Relaxed structures: amorphous Hf77Si15Zr8 oxynitride with 42% N

A learned potential made each cell by melting and quenching, and DFT then relaxed it at 0 K.

A cell of the glass, with its volume free (Hf29N26O37Si6Zr3), relaxed in r2SCAN+rVV10:
101
Lattice="10.8499 0 0 0 10.8499 0 0 0 10.8499" pbc="T T T"
Hf 1.197 5.33 0.048
O 2.941 4.214 0.137
Hf 9.938 2.768 0.162
Si 7.596 10.295 0.19
N 8.854 9.078 0.332
O 8.504 0.899 0.443
O 2.535 7.166 0.357
O 4.407 10.729 0.402
Hf 10.356 10.639 0.46
Hf 2.512 0.344 0.759
O 1.197 9.61 0.798
Hf 4.32 2.847 1.089
N 8.281 6.148 1.09
O 10.818 7.198 1.132
O 5.916 7.932 1.083
N 0.363 1.448 1.252
N 0.052 4.235 1.5
O 6.808 10.379 1.635
O 8.366 3.151 1.68
Zr 6.015 5.925 1.854
Hf 1.875 8.075 2.1
N 2.872 1.76 2.189
N 4.698 4.473 2.243
Hf 7.374 1.457 2.337
Hf 9.5 8.26 2.337
Hf 9.123 4.85 2.437
O 5.469 1.836 2.463
O 3.427 9.511 2.536
O 9.673 10.314 2.54
Hf 1.105 2.788 2.662
Hf 5.43 8.904 2.814
N 1.861 6.266 3.174
O 7.302 5.554 3.435
Hf 3.946 0.643 3.618
N 4.853 7.047 3.597
N 0.441 8.56 3.583
Hf 3.491 5.153 3.684
N 7.723 8.353 3.658
O 9.592 6.529 3.767
Hf 0.186 10.648 4.095
N 7.942 1.318 4.23
O 2.275 3.586 4.234
N 5.698 10.427 4.198
N 0.173 1.939 4.28
Si 7.97 6.806 4.279
O 8.946 4.001 4.543
Hf 0.725 6.85 4.715
N 2.14 0.016 4.811
Hf 7.79 10.188 4.769
N 4.094 1.692 5.349
O 6.355 3.805 5.321
Hf 9.368 2.138 5.514
Si 7.749 4.545 5.595
O 4.022 5.14 5.647
N 9.719 10.75 5.639
Hf 1.891 1.973 5.694
N 7.798 6.268 5.85
Zr 4.361 7.203 5.784
O 4.155 9.193 5.891
N 2.255 7.459 6.011
Hf 5.196 0.055 6.287
Hf 4.723 3.366 6.372
O 0.042 5.787 6.627
Hf 2.357 9.704 6.733
N 6.973 9.789 6.693
O 8.31 3.712 6.947
O 10.831 2.889 6.998
O 0.401 8.895 7.143
N 1.36 0.636 7.293
O 2.863 3.084 7.439
O 5.574 7.157 7.351
O 5.774 1.623 7.526
Hf 7.462 7.54 7.519
Hf 10.368 10.632 7.623
O 8.457 1.019 7.812
Zr 1.205 7.018 7.779
O 3.917 10.63 7.856
O 5.678 4.226 8.008
Hf 9.967 4.52 8.115
Si 7.651 10.449 8.14
O 8.842 9.265 8.302
O 8.618 6.145 8.479
Hf 1.473 2.18 8.711
Hf 6.967 2.812 8.705
N 2.834 6.113 8.864
O 2.159 8.651 8.866
Hf 4.271 4.703 9.448
Hf 4.717 0.715 9.495
O 10.659 0.809 9.533
O 8.668 3.468 9.533
O 0.004 6.327 9.473
O 7.125 7.752 9.581
N 6.761 10.627 9.581
N 0.421 3.762 9.653
Si 3.074 7.599 9.704
O 4.529 8.302 9.756
N 2.843 1.528 10.036
N 5.489 2.665 10.181
Hf 9.05 7.108 10.346
Si 5.754 7.445 10.362
N 5.435 5.818 10.569

A cell of the glass, with its volume free (Hf29N26O35Si5Zr3), relaxed in r2SCAN+rVV10:
98
Lattice="10.8095 0 0 0 10.8095 0 0 0 10.8095" pbc="T T T"
Si 4.162 3.277 0.032
O 0.137 3.712 0.022
Si 3.331 6.219 0.122
O 9.901 0.976 0.261
N 4.131 9.718 0.401
N 1.325 10.19 0.37
Hf 9.534 5.133 0.698
Hf 0.112 7.949 0.68
N 4.79 6.74 0.78
Zr 6.32 5.355 0.87
N 2.073 7.185 0.948
O 7.117 8.044 1.134
Hf 3.332 0.54 1.271
Hf 8.176 1.511 1.369
Zr 1.653 3.732 1.415
O 8.223 3.748 1.589
O 3.954 3.099 1.701
Hf 5.202 8.638 1.655
O 1.643 1.787 1.776
Hf 0.206 0.323 1.9
N 9.774 6.744 2.02
O 10.63 9.166 2.448
N 8.291 10.53 2.405
O 2.816 5.286 2.477
Si 2.584 6.909 2.549
Hf 8.483 8.489 2.623
O 9.858 1.907 2.736
O 4.632 10.768 2.816
N 0.344 4.32 2.908
N 5.974 4.992 2.913
O 6.888 1.95 2.996
O 3.835 7.853 3.014
O 1.78 10.588 3.373
O 6.522 8.822 3.547
Hf 7.459 3.855 3.598
Hf 4.214 4.256 3.569
O 1.383 7.061 3.728
Si 10.537 2.962 3.784
Hf 6.917 0.175 3.964
Hf 10.045 5.946 3.999
N 7.957 6.266 4.192
Hf 5.962 6.879 4.328
Hf 0.801 9.047 4.359
O 9.344 3.928 4.517
O 9.632 8.185 4.532
Zr 3.536 10.774 4.664
N 4.279 5.854 4.761
N 3.822 2.691 4.879
N 0.39 2.074 5.035
N 2.757 9.001 5.348
O 5.434 0.504 5.384
O 8.304 0.488 5.381
N 6.928 3.38 5.524
Hf 2.678 6.731 5.548
Hf 2.054 2.802 5.949
O 0.163 10.16 5.88
O 2.04 4.833 5.999
Hf 8.412 7.521 6.082
Hf 5.351 2.476 6.248
N 6.336 7.655 6.213
O 2.721 0.726 6.419
N 9.622 5.917 6.363
Hf 9.9 0.954 6.471
O 0.915 7.691 6.476
Hf 8.622 4.115 6.632
O 3.615 6.715 7.234
Hf 1.698 9.573 7.202
N 9.877 2.785 7.474
O 4.868 4.079 7.7
Hf 5.182 7.918 7.883
O 5.417 1.262 7.994
N 2.403 2.865 8.019
Hf 10.743 6.845 8.104
O 8.853 7.746 8.103
O 0.779 0.567 8.208
O 7.469 4.227 8.216
Hf 2.89 5.014 8.23
O 8.884 0.103 8.274
N 3.451 9.69 8.349
N 0.896 5.086 8.431
Hf 3.445 1.014 8.476
Hf 0.506 3.188 8.835
Si 6.023 4.626 8.77
O 5.923 6.287 8.81
Hf 6.948 0.192 8.887
N 0.768 8.684 8.979
N 6.453 9.08 9.072
O 3.182 6.931 9.47
Hf 10.48 10.421 9.615
Hf 7.836 7.768 9.902
Hf 2.657 8.892 10.085
O 10.397 6.508 10.208
N 5.636 3.937 10.309
N 3.668 1.714 10.388
N 2.983 4.562 10.523
O 7.061 0.96 10.644
N 7.913 5.815 10.579
O 9.309 9.002 10.684

A cell of the glass, with its volume free (Hf28N26O35Si6Zr3), relaxed in r2SCAN+rVV10:
98
Lattice="10.672 0 0 0 10.672 0 0 0 10.672" pbc="T T T"
O 2.074 3.813 -0.001
N 10.107 3.144 0.166
N 1.239 8.529 0.211
O 5.483 0.143 0.376
Hf 1.77 6.616 0.365
Hf 8.616 4.78 0.523
O 7.787 1.785 0.75
N 3.934 6.595 1.12
O 1.719 0.524 1.21
Hf 1.087 2.509 1.3
Hf 0.051 9.926 1.459
N 5.262 2.793 1.584
N 6.866 5.558 1.581
Hf 5.021 4.805 1.721
O 9.251 8.47 1.672
N 3.725 9.402 1.873
Si 5.517 10.049 1.884
Si 8.232 1.082 2.13
N 5.911 8.323 2.156
O 7.282 10.415 2.17
O 1.264 6.275 2.345
Si 4.241 7.792 2.286
N 9.902 1.057 2.39
O 9.329 5.255 2.493
O 2.794 2.295 2.722
O 0.516 3.692 2.885
Hf 2.685 0.074 3.141
Si 0.199 5.301 3.079
O 5.057 0.322 3.245
Hf 7.729 8.536 3.174
O 7.672 2.032 3.348
N 0.974 9.447 3.324
Hf 5.628 2.385 3.577
Hf 7.509 5.264 3.595
O 3.665 7.12 3.673
N 5.483 4.536 3.786
Hf 9.803 2.352 4.184
Si 2.636 2.633 4.35
Zr 1.75 7.709 4.345
N 7.863 6.983 4.445
O 0.349 5.975 4.56
N 1.335 1.576 4.678
O 2.599 4.251 4.678
O 8.34 3.868 4.777
N 7.116 9.511 4.947
N 3.012 9.688 4.924
N 4.124 2.148 5.035
Hf 4.295 5.615 5.229
Hf 0.634 10.345 5.324
Hf 4.83 10.355 5.473
N 9.576 0.853 5.598
N 10.623 3.581 5.649
O 6.303 1.293 5.831
N 5.263 7.167 5.914
O 0.474 8.379 5.917
Hf 1.371 4.951 6.205
N 2.547 6.717 6.197
Hf 7.849 0.117 6.304
Hf 7.12 7.713 6.3
Hf 8.926 4.242 6.687
Hf 5.091 2.546 6.945
Hf 0.574 2.133 6.977
O 7.884 5.908 7.123
N 1.168 0.216 7.226
O 3.962 0.682 7.166
O 7.008 3.422 7.189
N 4.596 4.668 7.2
O 5.349 9.334 7.213
O 10.607 5.647 7.519
O 7.813 9.272 7.622
Hf 0.988 7.602 7.741
Zr 4.161 7.567 7.677
N 1.874 3.533 7.771
Si 2.649 0.012 7.912
O 2.616 8.99 8.09
N 9.741 2.907 8.173
Hf 6.539 4.983 8.441
O 6.007 6.994 8.462
O 10.057 8.23 8.603
O 7.098 0.938 8.92
O 4.71 2.649 8.977
Hf 3.419 4.385 8.96
N 2.339 6.202 9.015
Hf 6.313 9.702 9.059
Zr 0.401 4.327 9.302
O 2.801 0.539 9.438
Hf 8.993 1.706 9.737
N 4.624 8.589 9.788
O 7.403 3.617 9.866
O 7.861 6.179 9.921
O 5.142 5.089 10.07
Hf 9.279 7.76 10.285
O 7.363 8.596 10.319
O 9.791 0.026 10.381
Hf 5.939 2.133 10.496
N 10.368 5.926 10.561
Hf 5.884 7.102 10.612
Hf 2.99 9.605 10.571

A cell of the glass, with its volume free (Hf29N26O37Si6Zr3), relaxed in r2SCAN+rVV10:
101
Lattice="10.8006 0 0 0 10.8006 0 0 0 10.8006" pbc="T T T"
O 6.201 1.323 0.017
O 10.16 7.449 0.019
Hf 0.687 10.304 0.148
O 4.82 7.077 0.326
Hf 0.179 2.691 0.601
O 2.213 6.417 0.585
Hf 3.292 4.479 0.798
Hf 0.275 5.879 0.868
N 4.005 2.457 1.307
O 4.58 9.697 1.433
N 7.371 9.719 1.354
N 9.065 1.885 1.457
Hf 8.8 8.146 1.528
O 2.044 9.315 1.614
N 1.019 1.104 1.741
Hf 3.503 7.847 1.712
Hf 3.125 0.639 1.752
N 10.24 9.708 1.91
O 1.309 4.456 2.131
Si 8.371 3.045 2.533
O 6.813 3.501 2.559
O 9.275 4.407 2.555
O 10.398 6.967 2.605
N 4.286 4.918 2.676
Hf 10.212 0.723 2.911
N 7.633 7.043 2.859
Hf 4.963 2.794 3.032
Hf 6.135 9.711 2.955
Hf 0.889 8.702 3.174
N 4.95 7.96 3.324
O 2.936 2.098 3.438
Hf 5.882 6.146 3.428
N 2.289 7.198 3.417
N 5.67 0.851 3.487
Hf 2.502 5.18 3.691
Hf 9.03 5.948 3.893
O 8.602 2.192 3.995
O 2.545 9.684 4.3
O 0.343 1.993 4.412
O 7.691 9.994 4.403
O 0.036 10.04 4.493
Si 1.923 2.403 4.674
Hf 3.634 7.968 5.045
Zr 6.992 1.092 5.102
N 7.015 5.396 5.052
O 3.888 5.965 5.22
N 2.116 3.944 5.268
O 9.853 4.655 5.31
O 9.725 7.357 5.31
O 5.238 3.041 5.366
O 2.555 1.259 5.677
Hf 9.238 9.431 5.679
Hf 9.694 2.724 5.906
Si 6.4 4.103 6.007
O 8.905 0.683 6.144
O 5.516 8.159 6.108
Hf 1.674 10.215 6.113
O 5.715 0.315 6.468
N 7.541 2.929 6.54
N 2.325 8.382 6.612
Hf 4.105 1.721 6.888
Hf 3.19 4.929 6.949
Hf 10.291 5.951 6.94
Hf 6.892 6.787 6.888
O 8.023 8.619 7.05
O 10.697 9.919 7.035
O 0.337 1.916 7.136
O 5.677 4.975 7.243
O 3.097 0.103 7.749
N 1.28 5.32 7.686
O 9.852 3.889 7.821
Zr 6.016 9.487 7.755
N 3.097 3.085 7.957
O 10.592 7.61 8.084
Si 7.255 2.54 8.238
N 8.588 6.048 8.162
Hf 10.019 0.591 8.31
O 5.65 2.151 8.296
N 3.57 6.402 8.377
Hf 1.835 7.499 8.374
Hf 1.089 3.339 8.559
N 6.334 7.5 8.657
N 8.298 1.413 8.843
Si 8.961 4.622 9.086
Hf 8.758 8.034 9.135
O 7.498 3.877 9.195
O 4.598 9.544 9.254
Si 3.102 10.246 9.3
Hf 5.149 5.956 9.381
N 7.272 9.75 9.353
N 1.837 9.189 9.58
N 0.31 1.476 9.828
O 9.762 9.961 9.836
Hf 4.544 2.191 10.124
N 4.697 4.212 10.258
N 10.086 4.51 10.376
N 3.058 0.639 10.486
O 1.82 3.628 10.467
Hf 7.932 0.542 10.742
Zr 6.059 8.78 10.696
O 7.7 7.439 10.795

A cell of the glass, with its volume free (Hf29N26O35Si5Zr3), relaxed in r2SCAN+rVV10:
98
Lattice="10.7512 0 0 0 10.7512 0 0 0 10.7512" pbc="T T T"
Hf 4.879 8.517 0.039
N 3.829 6.639 0.069
Hf 1.84 6.916 0.056
O 7.544 1.26 0.285
O 9.919 10.744 0.289
N 6.697 7.481 0.418
O 1.675 8.851 0.455
Si 8.355 6.871 0.554
Zr 8.163 9.841 0.684
Hf 5.347 5.734 1.188
O 9.225 8.194 1.19
Si 3.529 3.016 1.319
N 9.708 2.777 1.435
O 1.87 0.753 1.474
Hf 10.594 4.662 1.497
O 1.905 3.356 1.692
Hf 3.772 0.109 1.782
N 8.865 5.808 1.805
O 4.045 8.788 1.914
O 4.049 4.439 2.046
O 1.055 6.395 2.135
N 4.513 1.915 2.18
O 7.087 10.387 2.271
Hf 7.875 1.89 2.352
O 6.792 3.592 2.617
Hf 0.586 1.953 2.686
O 6.22 6.228 2.933
Hf 10.049 7.434 3.014
O 0.528 9.118 3.012
O 9.541 0.825 3.169
Hf 2.456 8.469 3.296
O 0.44 3.851 3.523
Zr 2.461 4.679 3.492
Hf 7.873 5.095 3.61
N 3.344 6.649 3.802
O 3.234 10.31 3.751
Hf 5.216 2.721 4.006
N 6.986 1.443 4.238
O 2.872 2.797 4.185
O 1.072 0.899 4.279
N 8.872 8.68 4.252
Hf 7.155 9.971 4.262
O 8.709 3.381 4.42
N 9.758 5.949 4.395
Hf 10.339 10.223 4.499
Hf 5.306 6.643 4.749
N 5.664 8.786 4.887
N 4.761 4.494 4.97
N 1.578 8.061 5.222
O 7.162 5.977 5.286
Hf 2.817 0.733 5.401
Si 8.269 2.029 5.403
Si 2.567 6.693 5.403
N 1.878 5.095 5.533
Hf 10.504 4.317 5.642
O 8.541 0.236 5.686
O 4.463 1.836 5.728
Zr 8.835 7.159 5.966
O 9.95 2.281 6.103
Hf 3.399 3.681 6.274
O 0.373 10.36 6.345
N 3.912 7.032 6.448
O 7.409 2.677 6.616
O 3.197 9.971 6.674
O 2.025 2.058 6.828
Hf 5.028 9.124 6.856
N 9.125 5.234 7.011
N 7.407 8.333 7.088
Hf 1.313 8.639 7.27
N 10.271 7.726 7.351
N 6.065 0.046 7.6
Hf 0.304 1.228 7.589
Hf 7.952 10.228 7.566
O 0.662 4.232 7.738
Hf 7.557 4.177 7.852
O 6.201 5.672 8.137
N 3.685 4.338 8.29
Hf 3.875 6.47 8.409
O 9.188 0.863 8.465
Hf 10.426 6.015 8.511
O 1.167 10.228 8.621
N 1.86 7.063 8.715
O 5.846 2.651 8.834
Hf 7.021 7.349 8.82
N 5.051 8.153 8.77
O 8.669 3.633 9.361
Hf 1.73 3.656 9.352
Hf 5.975 0.741 9.523
Si 4.726 3.636 9.49
N 0.667 1.914 9.618
O 7.4 9.759 9.611
N 8.812 6.627 9.717
Hf 9.395 2.058 10.215
N 3.516 2.908 10.413
N 0.69 5.096 10.426
O 5.715 4.509 10.486
Hf 1.062 10.64 10.529
N 4.567 10.573 10.619

A cell of the glass, with its volume free (Hf29N26O37Si6Zr3), relaxed in r2SCAN+rVV10:
101
Lattice="10.8209 0 0 0 10.8209 0 0 0 10.8209" pbc="T T T"
Hf 3.661 6.364 0.136
Si 8.368 1.272 0.265
Hf 9.058 9.217 0.304
N 8.944 5.071 0.388
O 1.253 5.301 0.373
N 10.357 7.508 0.591
O 4.847 7.944 0.583
O 10.569 2.816 0.822
Si 1.145 8.029 0.756
N 9.648 0.347 0.961
Hf 0.961 0.975 1.112
O 2.17 3.054 1.505
N 1.052 9.575 1.488
N 5.686 10.177 1.554
O 7.636 1.757 1.679
O 7.016 6.326 1.671
O 2.281 7.291 1.702
O 3.011 0.617 1.926
O 3.856 5.255 1.958
Hf 9.094 6.45 2.081
Hf 3.443 9.398 2.054
Hf 6.321 8.245 2.152
Zr 1.74 4.996 2.312
N 8.459 8.544 2.272
O 4.893 2.682 2.678
Hf 5.95 0.963 2.783
O 10.548 5.256 2.777
Hf 9.186 0.982 2.99
O 0.583 1.274 3.154
N 4.556 8.094 3.193
Si 0.71 9.426 3.221
Zr 2.957 2.06 3.352
Hf 4.959 4.629 3.619
O 0.205 7.873 3.721
N 2.245 9.624 3.832
O 10.1 10.115 3.826
O 1.248 3.689 3.975
N 7.499 0.672 4.195
O 9.458 2.578 4.245
O 2.271 6.145 4.22
N 8.673 6.396 4.25
O 4.704 0.402 4.295
O 6.75 3.991 4.384
Hf 8.673 8.511 4.369
Hf 10.034 4.588 4.664
Si 5.101 7.831 4.736
N 6.668 8.631 4.692
N 3.772 3.676 4.909
Si 1.183 7.185 4.907
N 5.217 6.163 5.137
Hf 0.501 1.66 5.226
N 2.459 1.447 5.317
Hf 7.616 2.443 5.431
Hf 7.298 5.746 5.613
O 0.34 5.939 5.62
Hf 2.063 4.559 5.735
Hf 2.582 10.112 5.777
O 4.339 8.757 5.912
Hf 5.848 10.379 5.88
N 1.499 8.273 6.141
O 0.446 0.008 6.319
N 8.576 4.268 6.288
N 0.382 3.385 6.372
Hf 4.18 2.283 6.527
O 9.138 8.636 6.451
N 6.181 1.563 6.57
O 4.042 0.208 7
O 2.81 5.925 7.021
O 8.78 1.594 7.073
Hf 4.908 5.982 7.34
N 6.778 6.787 7.334
Hf 10.789 9.222 7.42
N 5.365 4.031 7.52
Hf 9.686 3.292 7.664
N 6.622 9.963 7.925
Hf 2.374 7.658 8.083
Hf 7.859 8.277 8.139
O 2.024 9.707 8.094
N 3.134 2.585 8.305
O 0.406 7.271 8.292
Hf 7.14 1.068 8.362
O 4.165 7.13 8.904
Zr 3.032 0.513 8.987
O 8.744 6.496 9.013
O 9.611 9.336 9.074
Hf 4.807 3.449 9.315
N 10.674 4.082 9.319
O 5.411 1.457 9.459
Hf 10.533 6.141 9.811
N 8.489 2.464 9.861
O 3.225 4.637 9.879
N 1.493 1.295 10.038
Hf 1.669 3.377 10.176
O 2.012 7.692 10.19
O 7.526 0.068 10.348
O 5.562 5.162 10.287
Hf 5.71 9.719 10.339
Hf 7.263 6.119 10.441
N 7.284 8.246 10.361
O 3.75 10.068 10.363
Si 9.569 3.605 10.629
